Relaxed structures: amorphous Al0.5Ga0.5O0.91N0.39 on GaN

The learned potential PET-MAD made the insulator by melting and quenching. DFT then relaxed each cell, the stacks only partly.

A periodic stack with two interfaces, and hydrogen caps where the channel is cut (Al30Ga150H18N146O60), relaxed in r2SCAN:
404
Lattice="9.5674 5.5237 0 -9.5674 5.5237 0 0 0 48.376" pbc="T T T"
Ga -4.782 2.794 0.041
Ga -1.593 8.228 0.024
Ga 0.007 11.009 0.033
Ga -6.343 5.504 0.089
Ga 3.163 5.541 0.082
Ga -3.171 5.551 0.08
Ga 1.566 8.275 0.121
N -0.051 1.82 0.6
N 3.187 1.862 0.578
N -1.596 4.553 0.619
N 1.587 4.565 0.647
N 4.764 4.593 0.597
N 6.371 7.326 0.591
N -3.257 7.407 0.621
N -7.954 4.601 0.693
N -4.754 4.618 0.705
N -0.016 7.306 0.712
N 3.197 7.392 0.669
N -1.576 10.094 0.652
Ga -0.013 1.842 2.571
Ga 3.2 1.858 2.557
Ga -7.971 4.605 2.624
Ga -4.778 4.607 2.627
Ga -1.591 4.592 2.576
Ga 1.588 4.598 2.595
Ga 4.785 4.59 2.559
Ga -3.208 7.381 2.568
Ga -0.009 7.353 2.622
Ga 3.193 7.371 2.615
Ga 6.386 7.359 2.566
Ga -1.592 10.122 2.594
N 0 0 3.237
N -4.784 2.762 3.237
N -1.595 2.762 3.237
N 1.595 2.762 3.237
N 4.784 2.762 3.237
N -6.378 5.524 3.237
N -3.189 5.524 3.237
N 0 5.524 3.237
N 3.189 5.524 3.237
N 6.378 5.524 3.237
N -1.595 8.286 3.237
N 1.595 8.286 3.237
Ga 0 0 5.194
Ga -4.784 2.762 5.194
Ga -1.595 2.762 5.194
Ga 1.595 2.762 5.194
Ga 4.784 2.762 5.194
Ga -6.378 5.524 5.194
Ga -3.189 5.524 5.194
Ga 0 5.524 5.194
Ga 3.189 5.524 5.194
Ga 6.378 5.524 5.194
Ga -1.595 8.286 5.194
Ga 1.595 8.286 5.194
N -3.189 1.841 5.835
N 0 1.841 5.835
N 3.189 1.841 5.835
N -7.973 4.603 5.835
N -4.784 4.603 5.835
N -1.595 4.603 5.835
N 1.595 4.603 5.835
N 4.784 4.603 5.835
N 7.973 4.603 5.835
N -3.189 7.365 5.835
N 0 7.365 5.835
N 3.189 7.365 5.835
Ga -3.189 1.841 7.792
Ga 0 1.841 7.792
Ga 3.189 1.841 7.792
Ga -7.973 4.603 7.792
Ga -4.784 4.603 7.792
Ga -1.595 4.603 7.792
Ga 1.595 4.603 7.792
Ga 4.784 4.603 7.792
Ga 7.973 4.603 7.792
Ga -3.189 7.365 7.792
Ga 0 7.365 7.792
Ga 3.189 7.365 7.792
N 0 0 8.432
N -4.784 2.762 8.432
N -1.595 2.762 8.432
N 1.595 2.762 8.432
N 4.784 2.762 8.432
N -6.378 5.524 8.432
N -3.189 5.524 8.432
N 0 5.524 8.432
N 3.189 5.524 8.432
N 6.378 5.524 8.432
N -1.595 8.286 8.432
N 1.595 8.286 8.432
Ga 0 0 10.389
Ga -4.784 2.762 10.389
Ga -1.595 2.762 10.389
Ga 1.595 2.762 10.389
Ga 4.784 2.762 10.389
Ga -6.378 5.524 10.389
Ga -3.189 5.524 10.389
Ga 0 5.524 10.389
Ga 3.189 5.524 10.389
Ga 6.378 5.524 10.389
Ga -1.595 8.286 10.389
Ga 1.595 8.286 10.389
N -3.189 1.841 11.029
N 0 1.841 11.029
N 3.189 1.841 11.029
N -7.973 4.603 11.029
N -4.784 4.603 11.029
N -1.595 4.603 11.029
N 1.595 4.603 11.029
N 4.784 4.603 11.029
N 7.973 4.603 11.029
N -3.189 7.365 11.029
N 0 7.365 11.029
N 3.189 7.365 11.029
H -3.189 1.841 12.049
H 0 1.841 12.049
H 3.189 1.841 12.049
H -7.973 4.603 12.049
H -1.595 4.603 12.049
H 4.784 4.603 12.049
H -3.189 7.365 12.049
H 0 7.365 12.049
H 3.189 7.365 12.049
H -3.189 1.841 16.009
H 0 1.841 16.009
H 3.189 1.841 16.009
H -7.973 4.603 16.009
H -1.595 4.603 16.009
H 4.784 4.603 16.009
H -3.189 7.365 16.009
H 0 7.365 16.009
H 3.189 7.365 16.009
N -3.189 1.841 17.029
N 0 1.841 17.029
N 3.189 1.841 17.029
N -7.973 4.603 17.029
N -4.784 4.603 17.029
N -1.595 4.603 17.029
N 1.595 4.603 17.029
N 4.784 4.603 17.029
N 7.973 4.603 17.029
N -3.189 7.365 17.029
N 0 7.365 17.029
N 3.189 7.365 17.029
Ga 0 0 17.669
Ga -4.784 2.762 17.669
Ga -1.595 2.762 17.669
Ga 1.595 2.762 17.669
Ga 4.784 2.762 17.669
Ga -6.378 5.524 17.669
Ga -3.189 5.524 17.669
Ga 0 5.524 17.669
Ga 3.189 5.524 17.669
Ga 6.378 5.524 17.669
Ga -1.595 8.286 17.669
Ga 1.595 8.286 17.669
N 0 0 19.626
N -4.784 2.762 19.626
N -1.595 2.762 19.626
N 1.595 2.762 19.626
N 4.784 2.762 19.626
N -6.378 5.524 19.626
N -3.189 5.524 19.626
N 0 5.524 19.626
N 3.189 5.524 19.626
N 6.378 5.524 19.626
N -1.595 8.286 19.626
N 1.595 8.286 19.626
Ga -3.189 1.841 20.266
Ga 0 1.841 20.266
Ga 3.189 1.841 20.266
Ga -7.973 4.603 20.266
Ga -4.784 4.603 20.266
Ga -1.595 4.603 20.266
Ga 1.595 4.603 20.266
Ga 4.784 4.603 20.266
Ga 7.973 4.603 20.266
Ga -3.189 7.365 20.266
Ga 0 7.365 20.266
Ga 3.189 7.365 20.266
N -3.189 1.841 22.223
N 0 1.841 22.223
N 3.189 1.841 22.223
N -7.973 4.603 22.223
N -4.784 4.603 22.223
N -1.595 4.603 22.223
N 1.595 4.603 22.223
N 4.784 4.603 22.223
N 7.973 4.603 22.223
N -3.189 7.365 22.223
N 0 7.365 22.223
N 3.189 7.365 22.223
Ga 0 0 22.863
Ga -4.784 2.762 22.863
Ga -1.595 2.762 22.863
Ga 1.595 2.762 22.863
Ga 4.784 2.762 22.863
Ga -6.378 5.524 22.863
Ga -3.189 5.524 22.863
Ga 0 5.524 22.863
Ga 3.189 5.524 22.863
Ga 6.378 5.524 22.863
Ga -1.595 8.286 22.863
Ga 1.595 8.286 22.863
N 0 0 24.82
N -4.784 2.762 24.82
N -1.595 2.762 24.82
N 1.595 2.762 24.82
N 4.784 2.762 24.82
N -6.378 5.524 24.82
N -3.189 5.524 24.82
N 0 5.524 24.82
N 3.189 5.524 24.82
N 6.378 5.524 24.82
N -1.595 8.286 24.82
N 1.595 8.286 24.82
Ga -3.194 7.364 25.442
Ga -3.187 1.839 25.462
Ga 3.182 1.846 25.496
Ga 0.001 1.851 25.456
Ga -4.783 4.597 25.456
Ga -1.587 4.607 25.479
Ga 1.594 4.603 25.476
Ga 4.788 4.608 25.466
Ga 7.972 4.612 25.471
Ga 0.004 7.366 25.462
Ga 3.192 7.369 25.479
Ga 1.595 10.124 25.455
N -3.168 1.835 27.394
N 0.004 1.885 27.384
N -7.962 4.598 27.398
N -4.781 4.582 27.376
N -1.555 4.634 27.436
N 1.601 4.617 27.425
N 4.796 4.619 27.407
N 7.994 4.626 27.426
N -3.2 7.379 27.367
N 0.01 7.393 27.43
N 3.165 1.856 27.505
N 3.19 7.379 27.453
Ga 0.041 0.057 28.036
Ga -1.596 2.788 28.034
Ga 4.797 2.778 28.041
Ga -6.359 5.501 28.039
Ga -3.19 5.526 28.045
Ga -1.618 8.295 27.968
Ga -4.733 2.755 28.075
Ga 1.546 2.795 28.118
Ga 3.202 5.52 28.06
Ga 6.393 5.531 28.104
Ga 0.026 5.56 28.104
Ga 1.598 8.305 28.051
N 0.175 0.216 29.908
O -1.641 2.624 29.878
O 5.005 2.937 29.899
O -6.391 5.154 29.874
N -3.351 5.574 29.871
O 0.4 5.841 29.936
O -1.676 8.191 29.857
O 1.158 3.096 29.976
N 3.214 5.491 29.994
N 6.416 5.519 30.043
N 4.934 8.191 30.008
O 1.618 8.317 30.095
Ga -4.692 4.541 30.556
Ga -3.287 7.228 30.612
Ga 3.325 7.338 30.592
Ga 4.825 4.649 30.663
Ga -8.01 4.749 30.723
Al 1.632 4.706 30.701
Ga 8.159 4.863 30.708
Al -2.986 1.797 30.801
Al -0.171 2.064 30.835
Ga -0.195 7.496 30.873
O -1.438 0.939 31.69
O -0.43 9.22 31.845
O -1.093 6.462 32.078
O -5.12 4.554 32.35
O -3.662 7.233 32.385
O 3.543 7.331 32.44
O -3.256 2.367 32.523
O 4.602 4.656 32.527
N 1.701 4.931 32.545
O -7.863 5.104 32.525
N 3.16 2.179 32.73
N -0.178 2.979 32.659
Ga -0.157 4.938 32.925
Ga -6.232 5.907 33.093
Al -4.809 2.98 33.165
Al 3.215 5.735 33.193
Ga -1.544 1.794 33.34
Al 4.824 2.972 33.255
Al -2.179 6.93 33.53
Ga 0.213 10.001 33.521
Ga 1.616 2.823 33.609
O -0.993 5.702 34.333
N -2.749 8.549 34.251
N 8.609 5.857 34.419
O 0.733 8.738 34.654
N -4.895 3.227 34.897
O -5.902 5.772 34.943
O 3.347 6.004 34.94
O 4.297 3.223 34.977
O -3.262 5.977 35.126
Ga 7.449 4.489 35.246
N 1.296 2.351 35.593
Al -4.541 4.821 35.665
Ga -3.726 7.802 35.721
Al 4.267 4.757 35.803
O 5.888 5.461 35.831
Al -1.615 5.466 35.963
Ga 3.602 7.739 35.964
Ga -0.2 1.033 36.104
Ga -7.067 6.429 36.167
O -2.027 3.85 36.418
Al 0.633 9.026 36.387
O -8.42 5.254 36.563
N -1.171 9.507 36.789
N -0.783 6.594 37.114
O 2.072 8.054 37.099
Ga 1.904 3.27 37.341
O 3.495 4.381 37.321
Ga 6.172 6.617 37.324
O -4.815 5.121 37.418
N -3.578 7.836 37.502
N -1.456 1.246 37.613
N 4.642 7.642 37.608
O -6.535 7.226 37.745
Al -1.765 7.998 37.796
Ga -1.294 3.153 37.972
N 0.454 3.864 38.365
Al 7.923 4.906 38.386
Al -4.843 6.908 38.38
Al -4.508 3.74 38.503
Ga 0.082 5.689 38.455
O 6.116 5.213 38.609
Al 2.973 7.495 38.667
Al 4.493 4.523 38.858
O -2.814 3.84 39.152
O 3.38 5.816 39.422
N -1.239 8.956 39.355
O 1.28 7.124 39.649
O 4.413 2.997 39.737
O -5.894 3.421 39.653
O -4.164 6.104 39.89
O -1.101 6.115 39.938
Al -2.578 5.225 40.298
Al -0.377 7.744 40.275
Ga 2.367 6.137 40.956
Ga -4.642 7.514 41.172
Al -5.941 3.457 41.449
N 3.615 7.2 41.846
O -2.034 4.564 41.913
O 1.254 4.905 41.909
O -0.25 7.845 42.036
O -3.127 7.035 42.148
O -4.945 4.793 42.18
O 2.214 9.682 42.369
N 3.544 2.185 42.636
Al -0.475 4.951 42.829
Ga 2.226 3.638 42.994
Al -3.297 5.247 43.124
Al -6.347 5.702 43.051
Al 1.066 8.502 43.149
Al -1.731 7.771 43.177
Ga 3.527 6.689 43.589
O 0.393 3.678 43.886
O 3.472 4.695 43.976
N -1.544 6.065 43.982
O -7.656 6.064 44.143
O -3.056 8.709 44.102
N 1.834 7.18 44.188
Ga -4.851 7.965 44.223
O -0.304 9.023 44.186
O -4.754 6.066 44.292
O -3.515 3.875 44.394
O 5.094 6.656 44.761
Al -3.418 2.453 45.406
Ga 4.428 5.057 45.617
Ga -0.041 3.599 45.686
Ga -4.552 4.904 45.747
Al -1.543 6.311 45.784
Al 1.56 6.535 45.822
Al -2.93 9.116 45.822
Ga -7.822 6.247 45.855
Al 0.006 9.076 45.883
N 4.802 3.174 46.144
O -1.703 2.704 46.3
N 0.04 5.425 46.421
O 1.303 2.478 46.5
O 6.464 5.24 46.519
N -1.519 8.146 46.499
O -4.518 3.169 46.636
O -6.221 5.528 46.617
O -3.055 5.695 46.603
O 2.993 5.746 46.617
O 0.307 10.726 46.565
O 1.303 8.116 46.679
Ga 4.731 2.793 48.109
Ga -1.646 2.728 48.246
Ga 0.003 5.486 48.35
Ga 1.562 2.734 48.367
Ga 6.398 5.47 48.356

A periodic stack with two interfaces, and hydrogen caps where the channel is cut (Al30Ga150H18N146O60), relaxed in r2SCAN:
404
Lattice="9.5674 5.5237 0 -9.5674 5.5237 0 0 0 48.2066" pbc="T T T"
Ga -6.418 5.469 0.027
Ga 1.481 8.237 0.042
Ga -0.064 11.006 0.018
Ga -3.212 5.436 0.135
Ga 3.124 5.445 0.086
Ga -1.706 8.234 0.067
N -0.05 1.797 0.602
N -4.839 4.52 0.63
N 1.536 4.504 0.636
N 4.738 4.531 0.647
N 7.913 4.571 0.639
N -0.085 7.275 0.601
N 3.098 7.316 0.644
N 6.328 7.358 0.597
N -1.598 4.537 0.678
N -6.404 7.292 0.662
N -3.252 7.296 0.699
N 1.536 10.091 0.652
Ga -3.192 1.846 2.562
Ga -0.007 1.842 2.57
Ga -4.795 4.588 2.596
Ga -1.584 4.591 2.605
Ga 1.582 4.587 2.585
Ga 4.783 4.592 2.59
Ga 7.963 4.606 2.591
Ga -0.012 7.346 2.582
Ga -6.381 7.361 2.598
Ga -3.201 7.362 2.624
Ga 3.18 7.362 2.598
Ga 1.586 10.127 2.602
N 0 0 3.237
N -4.784 2.762 3.237
N -1.595 2.762 3.237
N 1.595 2.762 3.237
N 4.784 2.762 3.237
N -6.378 5.524 3.237
N -3.189 5.524 3.237
N 0 5.524 3.237
N 3.189 5.524 3.237
N 6.378 5.524 3.237
N -1.595 8.286 3.237
N 1.595 8.286 3.237
Ga 0 0 5.194
Ga -4.784 2.762 5.194
Ga -1.595 2.762 5.194
Ga 1.595 2.762 5.194
Ga 4.784 2.762 5.194
Ga -6.378 5.524 5.194
Ga -3.189 5.524 5.194
Ga 0 5.524 5.194
Ga 3.189 5.524 5.194
Ga 6.378 5.524 5.194
Ga -1.595 8.286 5.194
Ga 1.595 8.286 5.194
N -3.189 1.841 5.835
N 0 1.841 5.835
N 3.189 1.841 5.835
N -7.973 4.603 5.835
N -4.784 4.603 5.835
N -1.595 4.603 5.835
N 1.595 4.603 5.835
N 4.784 4.603 5.835
N 7.973 4.603 5.835
N -3.189 7.365 5.835
N 0 7.365 5.835
N 3.189 7.365 5.835
Ga -3.189 1.841 7.792
Ga 0 1.841 7.792
Ga 3.189 1.841 7.792
Ga -7.973 4.603 7.792
Ga -4.784 4.603 7.792
Ga -1.595 4.603 7.792
Ga 1.595 4.603 7.792
Ga 4.784 4.603 7.792
Ga 7.973 4.603 7.792
Ga -3.189 7.365 7.792
Ga 0 7.365 7.792
Ga 3.189 7.365 7.792
N 0 0 8.432
N -4.784 2.762 8.432
N -1.595 2.762 8.432
N 1.595 2.762 8.432
N 4.784 2.762 8.432
N -6.378 5.524 8.432
N -3.189 5.524 8.432
N 0 5.524 8.432
N 3.189 5.524 8.432
N 6.378 5.524 8.432
N -1.595 8.286 8.432
N 1.595 8.286 8.432
Ga 0 0 10.389
Ga -4.784 2.762 10.389
Ga -1.595 2.762 10.389
Ga 1.595 2.762 10.389
Ga 4.784 2.762 10.389
Ga -6.378 5.524 10.389
Ga -3.189 5.524 10.389
Ga 0 5.524 10.389
Ga 3.189 5.524 10.389
Ga 6.378 5.524 10.389
Ga -1.595 8.286 10.389
Ga 1.595 8.286 10.389
N -3.189 1.841 11.029
N 0 1.841 11.029
N 3.189 1.841 11.029
N -7.973 4.603 11.029
N -4.784 4.603 11.029
N -1.595 4.603 11.029
N 1.595 4.603 11.029
N 4.784 4.603 11.029
N 7.973 4.603 11.029
N -3.189 7.365 11.029
N 0 7.365 11.029
N 3.189 7.365 11.029
H -3.189 1.841 12.049
H 0 1.841 12.049
H 3.189 1.841 12.049
H -7.973 4.603 12.049
H -1.595 4.603 12.049
H 4.784 4.603 12.049
H -3.189 7.365 12.049
H 0 7.365 12.049
H 3.189 7.365 12.049
H -3.189 1.841 16.009
H 0 1.841 16.009
H 3.189 1.841 16.009
H -7.973 4.603 16.009
H -1.595 4.603 16.009
H 4.784 4.603 16.009
H -3.189 7.365 16.009
H 0 7.365 16.009
H 3.189 7.365 16.009
N -3.189 1.841 17.029
N 0 1.841 17.029
N 3.189 1.841 17.029
N -7.973 4.603 17.029
N -4.784 4.603 17.029
N -1.595 4.603 17.029
N 1.595 4.603 17.029
N 4.784 4.603 17.029
N 7.973 4.603 17.029
N -3.189 7.365 17.029
N 0 7.365 17.029
N 3.189 7.365 17.029
Ga 0 0 17.669
Ga -4.784 2.762 17.669
Ga -1.595 2.762 17.669
Ga 1.595 2.762 17.669
Ga 4.784 2.762 17.669
Ga -6.378 5.524 17.669
Ga -3.189 5.524 17.669
Ga 0 5.524 17.669
Ga 3.189 5.524 17.669
Ga 6.378 5.524 17.669
Ga -1.595 8.286 17.669
Ga 1.595 8.286 17.669
N 0 0 19.626
N -4.784 2.762 19.626
N -1.595 2.762 19.626
N 1.595 2.762 19.626
N 4.784 2.762 19.626
N -6.378 5.524 19.626
N -3.189 5.524 19.626
N 0 5.524 19.626
N 3.189 5.524 19.626
N 6.378 5.524 19.626
N -1.595 8.286 19.626
N 1.595 8.286 19.626
Ga -3.189 1.841 20.266
Ga 0 1.841 20.266
Ga 3.189 1.841 20.266
Ga -7.973 4.603 20.266
Ga -4.784 4.603 20.266
Ga -1.595 4.603 20.266
Ga 1.595 4.603 20.266
Ga 4.784 4.603 20.266
Ga 7.973 4.603 20.266
Ga -3.189 7.365 20.266
Ga 0 7.365 20.266
Ga 3.189 7.365 20.266
N -3.189 1.841 22.223
N 0 1.841 22.223
N 3.189 1.841 22.223
N -7.973 4.603 22.223
N -4.784 4.603 22.223
N -1.595 4.603 22.223
N 1.595 4.603 22.223
N 4.784 4.603 22.223
N 7.973 4.603 22.223
N -3.189 7.365 22.223
N 0 7.365 22.223
N 3.189 7.365 22.223
Ga 0 0 22.863
Ga -4.784 2.762 22.863
Ga -1.595 2.762 22.863
Ga 1.595 2.762 22.863
Ga 4.784 2.762 22.863
Ga -6.378 5.524 22.863
Ga -3.189 5.524 22.863
Ga 0 5.524 22.863
Ga 3.189 5.524 22.863
Ga 6.378 5.524 22.863
Ga -1.595 8.286 22.863
Ga 1.595 8.286 22.863
N 0 0 24.82
N -4.784 2.762 24.82
N -1.595 2.762 24.82
N 1.595 2.762 24.82
N 4.784 2.762 24.82
N -6.378 5.524 24.82
N -3.189 5.524 24.82
N 0 5.524 24.82
N 3.189 5.524 24.82
N 6.378 5.524 24.82
N -1.595 8.286 24.82
N 1.595 8.286 24.82
Ga 3.185 1.841 25.463
Ga -3.188 1.855 25.461
Ga 0.013 1.854 25.479
Ga -7.967 4.607 25.469
Ga -4.775 4.606 25.467
Ga -1.596 4.612 25.473
Ga 1.596 4.609 25.48
Ga 4.784 4.618 25.468
Ga -3.173 7.364 25.459
Ga 0.009 7.378 25.474
Ga 3.192 7.38 25.483
Ga -1.582 10.133 25.462
N -3.15 1.896 27.394
N 0.089 1.929 27.427
N 3.231 1.885 27.4
N -4.718 4.642 27.393
N -7.926 4.655 27.403
N -1.563 4.668 27.412
N 1.623 4.684 27.45
N 4.812 4.681 27.445
N 8.044 4.664 27.411
N -3.105 7.423 27.405
N 0.049 7.444 27.433
N 3.222 7.44 27.432
Ga -1.543 2.815 28.044
Ga 4.853 2.808 27.951
Ga 0.013 5.61 28.039
Ga 6.446 5.584 28.001
Ga 0.088 0.09 28.069
Ga -4.73 2.824 28.101
Ga 1.697 2.863 28.123
Ga -6.305 5.537 28.051
Ga -3.162 5.588 28.11
Ga 3.211 5.616 28.075
Ga -1.539 8.363 28.057
Ga 1.637 8.372 28.12
O 6.754 5.749 29.837
O -4.733 8.167 29.767
O -0.249 5.812 29.907
O 3.028 5.862 29.941
N 0.189 0.201 30
N -4.7 2.734 30.034
N -1.519 2.875 29.952
N -6.223 5.52 29.953
N -3.14 5.562 30.024
O -1.411 8.559 29.989
N 1.899 2.906 30.109
N 1.645 8.419 30.077
Al -6.192 7.313 30.508
Al -3.068 1.888 30.613
Ga 0.146 2.076 30.597
Al -1.551 4.686 30.602
Ga -7.809 4.775 30.723
Ga 8.178 4.849 30.665
Al 3.227 7.527 30.69
Ga -4.647 4.559 30.831
Ga 0.052 7.509 30.755
Ga -3.633 7.171 31.004
Ga 2.546 4.502 31.16
N -5.296 7.226 32.066
O 6.35 6.839 32.207
N -1.43 4.465 32.332
O 4.076 4.649 32.289
O -2.467 7.251 32.45
O -0.902 10.217 32.449
O 0.217 2.06 32.453
O 1.354 5 32.478
O -7.593 5.414 32.495
N 3.177 7.439 32.525
O 0.157 7.607 32.605
N -4.415 4.732 32.745
Ga 4.785 6.326 32.928
Al 0.014 3.783 33.102
Al 0.382 0.395 33.167
Ga 4.586 3.132 33.232
Al -2.594 5.501 33.16
Al 1.58 6.689 33.245
Ga -1.501 8.646 33.403
Al -5.867 5.948 33.483
Ga -5.362 3.327 33.845
O 6.164 3.819 33.91
O -5.755 7.581 34.532
O -1.815 5.943 34.739
N 4.778 7.15 34.677
O 0.263 0.362 34.836
O 0.258 3.752 34.778
N -5.995 4.715 34.906
N 1.445 6.533 35.14
N -1.178 8.753 35.373
O 3.166 4.524 35.451
Al 6.576 3.945 35.608
Al -0.412 6.989 35.591
Al 1.364 4.66 35.67
Al 3.402 6.322 35.706
O 7.142 5.632 36.004
Al -0.645 10.605 35.992
Al 3.588 2.841 36.116
Ga 6.073 7.241 36.099
Al -2.289 5.237 36.284
Ga -5.546 5.289 36.603
O -2.688 3.496 36.705
O -3.701 6.163 36.745
N 5.27 3.529 36.888
N -6.489 6.903 37.114
N -0.779 6.02 37.193
O 1.432 4.182 37.338
N 4.505 6.626 37.269
O -0.256 10.687 37.707
Ga -3.907 7.54 37.966
N -4.977 4.245 38.137
Ga 5.061 4.983 38.115
Al 0.068 4.662 38.212
Ga -7.663 6.586 38.454
Al 4.344 8.034 38.454
Al -2.984 3.875 38.608
Al -0.596 7.11 38.73
Ga -1.363 9.697 38.777
O -1.122 3.554 38.948
N -2.207 7.968 38.942
O 6.741 5.279 39.214
O -3.622 2.369 39.285
O 0.31 8.576 39.26
O 3.709 4.677 39.419
O -7.006 5.122 39.577
O 0.237 5.823 39.646
Al -5.13 5.342 39.695
N -4.902 7.251 39.656
O 3.029 7.717 39.651
N 1.431 2.239 39.814
O -3.224 5.219 39.802
Al 1.847 9.086 39.918
Ga 3.229 2.921 40.13
Al -0.258 2.723 40.276
Al 3.556 6.161 40.418
Al 6.488 6.639 40.374
Ga -3.114 7.091 40.424
O -1.639 1.841 41.187
O 5.062 6.249 41.232
Ga 0.607 5.494 41.431
O 2.399 5.864 41.667
O 1.557 9.475 41.66
N 0.112 3.745 41.826
O -5.141 5.042 41.781
O 3.198 3.25 42.016
N -2.647 6.943 42.174
O 0.274 6.97 42.549
Ga -6.764 5.076 42.61
Ga -1.379 2.99 42.753
Ga 1.506 2.737 42.87
Ga 3.365 4.882 42.931
Ga -3.696 5.603 42.921
Al 1.056 8.489 43.011
Al -1.31 7.294 43.279
O -7.196 6.596 43.615
O -0.173 2.021 43.819
O -2.44 4.104 43.783
O 4.375 5.951 43.9
O -0.471 8.86 43.908
O 2.461 9.141 43.917
O 1.932 4.227 44.025
O -4.503 6.349 44.441
O -1.747 6.425 44.713
Ga -6.207 6.9 45.315
Al -1.67 4.682 45.441
Ga -0.025 1.774 45.615
Ga 4.525 6.176 45.631
Al -3.245 6.961 45.647
Al 1.665 4.336 45.727
Ga 2.855 9.114 45.685
Ga -0.483 9.243 45.701
N 1.71 2.486 46.213
O -1.436 2.912 46.268
O 0.071 5.042 46.252
O 9.324 5.503 46.315
O 4.216 8.016 46.313
O -6.463 5.302 46.359
O 2.974 5.327 46.44
O 6.054 5.659 46.39
O -4.747 7.752 46.404
O -1.946 8.341 46.426
O 1.192 8.524 46.392
O -2.931 5.403 46.54
Ga 1.595 2.639 48.145
Ga -1.642 2.74 48.137
Ga -0.04 5.417 48.137
Ga 6.312 5.489 48.15
Ga -4.825 8.212 48.199
Ga 4.701 8.209 48.16
